Relaxed surfaces of NaMo2O5 (C2/m)

Miller indices refer to the conventional cell with roughly a = 24.5 Å, b = 3.9 Å, c = 3.9 Å, beta = 93.0°. A slab's termination, or an adsorbate's site, needn't be the most stable one. Unless it was free, the lattice is the bulk crystal's, which may come from another functional.

A (100) slab (4 Mo, 2 Na and 10 O atoms), relaxed in r2SCAN:
16
Lattice="3.9612 0 0 0 3.9545 0 0 0 24.8044" pbc="T T F"
O 2.628 0 7.404
Na 0.988 1.977 7.649
O 0.779 0 9.231
Mo 2.907 0 9.164
O 2.848 1.977 9.248
O 2.645 0 11.306
O 0.717 1.977 11.418
Mo 2.719 1.977 11.429
Mo 0.276 1.977 13.376
O 2.278 1.977 13.386
O 0.35 0 13.498
Mo 0.088 0 15.641
O 2.216 0 15.574
O 0.147 1.977 15.556
Na 2.007 1.977 17.155
O 0.367 0 17.401
